Relaxed structures: P63/mmc Mg(0001) on Fm-3m K2Te(110)

11 cells of Mg(0001) on 2 of K2Te(110), with [5-4-10] along [001]; the film is strained by +3.0% and −3.4% in the plane and +0.1% along its normal. The learned potential PET-MAD placed the film on the substrate, for up to three pairs of terminations. DFT then relaxed up to 6 Å on each side of the interface, with the rest of the substrate held and the rest of the film rigid, and the same atoms of each slab alone.

The interface (K28Mg55Te14), relaxed in r2SCAN+rVV10:
97
Lattice="0 8.1311 0 -11.4991 0 0 0 0 44.8" pbc="T T F"
K -8.63 1.867 7.001
K -2.88 1.867 7.001
K -8.629 6.262 6.997
K -2.879 6.262 6.997
Te -5.755 8.13 7.067
Te -0.005 8.13 7.067
Te -8.63 4.066 9.737
Te -2.881 4.066 9.737
K -5.752 2.044 9.833
K -0.003 2.044 9.833
K -5.753 6.087 9.835
K -0.003 6.087 9.835
Te -5.75 0 12.66
Te 0 0 12.66
K -8.624 2.033 12.66
K -2.875 2.033 12.66
K -8.624 6.098 12.66
K -2.875 6.098 12.66
K -5.75 2.033 15.535
K 0 2.033 15.535
Te -8.624 4.066 15.535
Te -2.875 4.066 15.535
K -5.75 6.098 15.535
K 0 6.098 15.535
Te -5.75 0 18.41
Te 0 0 18.41
K -8.624 2.033 18.41
K -2.875 2.033 18.41
K -8.624 6.098 18.41
K -2.875 6.098 18.41
K -11.497 2.098 21.174
K -0.006 6.015 21.162
K -5.742 2.01 21.329
Te -8.588 4.058 21.275
Te -2.904 4.053 21.273
K -5.74 6.1 21.32
Te -11.491 8.115 23.817
K -8.66 1.996 24.137
K -2.794 1.989 24.124
K -8.693 6.11 24.121
K -2.824 6.098 24.132
Te -5.744 8.108 24.289
Mg -11.491 8.075 26.697
Mg -5.245 1.408 27.098
Mg -6.238 6.615 27.094
Mg -10.454 2.902 27.485
Mg -7.322 3.666 27.463
Mg -4.166 4.369 27.472
Mg -1.034 5.124 27.481
Mg -8.382 0.666 27.552
Mg -2.039 2.148 27.596
Mg -9.427 5.88 27.589
Mg -3.071 7.363 27.559
Mg -10.162 1.039 30.041
Mg -6.97 1.821 30.05
Mg -4.928 7.72 29.961
Mg -1.731 0.326 30.107
Mg -3.874 2.525 30.064
Mg -0.705 3.305 30.118
Mg -9.08 4.011 30.105
Mg -5.939 4.777 30.065
Mg -2.81 5.494 30.11
Mg -11.181 6.254 30.082
Mg -8.007 6.984 30.096
Mg -8.376 0.691 32.637
Mg -5.239 1.43 32.637
Mg -2.103 2.169 32.637
Mg -10.466 2.908 32.637
Mg -7.33 3.647 32.637
Mg -4.194 4.387 32.637
Mg -1.058 5.126 32.637
Mg -9.421 5.865 32.637
Mg -6.285 6.604 32.637
Mg -3.149 7.343 32.637
Mg -0.012 8.083 32.637
Mg -1.771 0.349 35.233
Mg -10.134 1.089 35.233
Mg -6.998 1.828 35.233
Mg -3.862 2.567 35.233
Mg -0.726 3.306 35.233
Mg -9.089 4.045 35.233
Mg -5.953 4.785 35.233
Mg -2.817 5.524 35.233
Mg -11.18 6.263 35.233
Mg -8.043 7.002 35.233
Mg -4.907 7.741 35.233
Mg -8.378 0.694 37.849
Mg -5.242 1.433 37.849
Mg -2.106 2.172 37.849
Mg -10.469 2.912 37.849
Mg -7.332 3.651 37.849
Mg -4.196 4.39 37.849
Mg -1.06 5.129 37.849
Mg -9.423 5.868 37.849
Mg -6.287 6.607 37.849
Mg -3.151 7.347 37.849
Mg -0.015 8.086 37.849

The strained slab of P63/mmc Mg(0001) alone (Mg55), relaxed in r2SCAN+rVV10:
55
Lattice="0 8.1311 0 -11.4991 0 0 0 0 24" pbc="T T F"
Mg -8.361 0.67 6.799
Mg -5.225 1.409 6.8
Mg -2.089 2.148 6.799
Mg -10.452 2.887 6.799
Mg -7.316 3.626 6.798
Mg -4.18 4.365 6.798
Mg -1.044 5.105 6.799
Mg -9.406 5.844 6.802
Mg -6.27 6.583 6.802
Mg -3.134 7.322 6.8
Mg -11.497 8.062 6.8
Mg -1.75 0.307 9.436
Mg -10.114 1.046 9.436
Mg -6.977 1.786 9.436
Mg -3.841 2.525 9.436
Mg -0.705 3.264 9.436
Mg -9.068 4.003 9.435
Mg -5.932 4.742 9.435
Mg -2.796 5.481 9.436
Mg -11.159 6.221 9.436
Mg -8.023 6.96 9.437
Mg -4.886 7.699 9.436
Mg -8.361 0.666 11.999
Mg -5.225 1.405 11.999
Mg -2.088 2.145 11.999
Mg -10.451 2.884 11.999
Mg -7.315 3.623 11.999
Mg -4.179 4.362 11.999
Mg -1.043 5.101 11.999
Mg -9.406 5.841 11.999
Mg -6.27 6.58 11.999
Mg -3.134 7.319 11.999
Mg -11.497 8.058 11.999
Mg -1.756 0.325 14.595
Mg -10.119 1.064 14.595
Mg -6.983 1.803 14.595
Mg -3.847 2.543 14.595
Mg -0.711 3.282 14.595
Mg -9.074 4.021 14.595
Mg -5.938 4.76 14.595
Mg -2.802 5.499 14.595
Mg -11.165 6.238 14.595
Mg -8.029 6.978 14.595
Mg -4.893 7.717 14.595
Mg -8.363 0.67 17.211
Mg -5.227 1.409 17.211
Mg -2.091 2.148 17.211
Mg -10.454 2.887 17.211
Mg -7.318 3.626 17.211
Mg -4.182 4.365 17.211
Mg -1.045 5.105 17.211
Mg -9.408 5.844 17.211
Mg -6.272 6.583 17.211
Mg -3.136 7.322 17.211
Mg 0 8.062 17.211
